Relaxed structures: Fm-3m KF(100) on P21/m HfSe3(001)

3 cells of KF(100) on 2 of HfSe3(001), with [011] along [010]; the film is strained by −0.2% and −3.9% in the plane and +0.9% along its normal. The learned potential PET-MAD placed the film on the substrate, for up to three pairs of terminations. DFT then relaxed up to 6 Å on each side of the interface, with the rest of the substrate held and the rest of the film rigid, and the same atoms of each slab alone.

The interface (21 F, 12 Hf, 21 K and 36 Se atoms), relaxed in r2SCAN+rVV10:
90
Lattice="3.723 0 0 0 10.7531 0 0 0 57.6" pbc="T T F"
Se 0.925 2.143 6.702
Se 0.932 5.163 6.681
Se 0.925 7.519 6.702
Se 0.932 10.54 6.681
Hf 2.79 0.96 8.302
Hf 2.79 6.336 8.302
Se 2.792 3.65 9.292
Se 2.792 9.026 9.292
Se 0.93 0.956 10.272
Se 0.93 6.333 10.272
Hf 0.931 3.645 11.259
Hf 0.931 9.022 11.259
Se 2.792 2.452 12.857
Se 2.792 4.816 12.889
Se 2.792 7.828 12.857
Se 2.792 10.193 12.889
Se 0.931 1.014 16.099
Se 0.931 3.378 16.132
Se 0.931 6.39 16.099
Se 0.931 8.754 16.132
Hf 2.792 2.184 17.729
Hf 2.792 7.561 17.729
Se 2.792 4.875 18.708
Se 2.792 10.252 18.708
Se 0.931 2.185 19.695
Se 0.931 7.561 19.695
Hf 0.931 4.876 20.674
Hf 0.931 10.253 20.674
Se 2.792 0.67 22.304
Se 2.792 3.683 22.272
Se 2.792 6.047 22.304
Se 2.792 9.059 22.272
Se 0.931 2.244 25.515
Se 0.931 4.609 25.547
Se 0.931 7.621 25.515
Se 0.931 9.985 25.547
Hf 2.792 3.415 27.144
Hf 2.792 8.792 27.144
Se 2.792 0.726 28.123
Se 2.793 6.107 28.127
Se 0.931 3.416 29.112
Se 0.931 8.791 29.117
Hf 0.931 0.725 30.094
Hf 0.931 6.107 30.099
Se 2.792 1.914 31.691
Se 2.793 4.92 31.702
Se 2.793 7.282 31.735
Se 2.792 10.303 31.732
K 0.96 0.061 34.931
K 0.96 3.651 34.901
F 2.822 5.449 34.949
K 0.96 7.242 34.936
F 2.822 1.856 34.951
F 2.822 9.026 34.955
F 0.959 0.07 37.566
K 2.821 1.865 37.59
F 0.959 3.655 37.553
K 2.821 5.444 37.59
F 0.959 7.239 37.569
K 2.821 9.031 37.596
K 0.959 0.068 40.24
F 2.82 1.86 40.24
K 0.959 3.652 40.24
F 2.82 5.445 40.24
K 0.959 7.237 40.24
F 2.82 9.029 40.24
F 0.959 0.068 42.903
K 2.82 1.86 42.903
F 0.959 3.652 42.903
K 2.82 5.445 42.903
F 0.959 7.237 42.903
K 2.82 9.029 42.903
K 0.959 0.068 45.566
F 2.82 1.86 45.566
K 0.959 3.652 45.566
F 2.82 5.445 45.566
K 0.959 7.237 45.566
F 2.82 9.029 45.566
F 0.965 0.075 48.239
K 2.829 1.868 48.23
F 0.965 3.659 48.239
K 2.829 5.452 48.23
F 0.965 7.244 48.239
K 2.829 9.037 48.23
K 0.959 0.068 50.897
F 2.821 1.86 50.873
K 0.959 3.652 50.897
F 2.821 5.444 50.873
K 0.959 7.237 50.897
F 2.821 9.029 50.873

The strained slab of Fm-3m KF(100) alone (21 F and 21 K atoms), relaxed in r2SCAN+rVV10:
42
Lattice="3.723 0 0 0 10.7531 0 0 0 30.24" pbc="T T F"
K 0.958 0.067 7.126
F 2.819 1.859 7.143
K 0.958 3.651 7.126
F 2.819 5.443 7.143
K 0.958 7.236 7.126
F 2.819 9.028 7.143
F 0.957 0.068 9.789
K 2.819 1.859 9.794
F 0.957 3.652 9.789
K 2.819 5.444 9.794
F 0.957 7.236 9.789
K 2.819 9.028 9.794
K 0.958 0.067 12.456
F 2.819 1.859 12.456
K 0.958 3.651 12.456
F 2.819 5.443 12.456
K 0.958 7.236 12.456
F 2.819 9.028 12.456
F 0.958 0.067 15.119
K 2.819 1.859 15.119
F 0.958 3.651 15.119
K 2.819 5.443 15.119
F 0.958 7.236 15.119
K 2.819 9.028 15.119
K 0.958 0.067 17.782
F 2.819 1.859 17.782
K 0.958 3.651 17.782
F 2.819 5.443 17.782
K 0.958 7.236 17.782
F 2.819 9.028 17.782
K 2.828 1.867 20.446
K 2.828 5.451 20.446
K 2.828 9.035 20.446
F 0.964 0.074 20.456
F 0.964 3.658 20.456
F 0.964 7.242 20.456
K 0.958 0.067 23.114
F 2.82 1.859 23.09
K 0.958 3.651 23.114
F 2.82 5.443 23.09
K 0.958 7.236 23.114
F 2.82 9.027 23.09
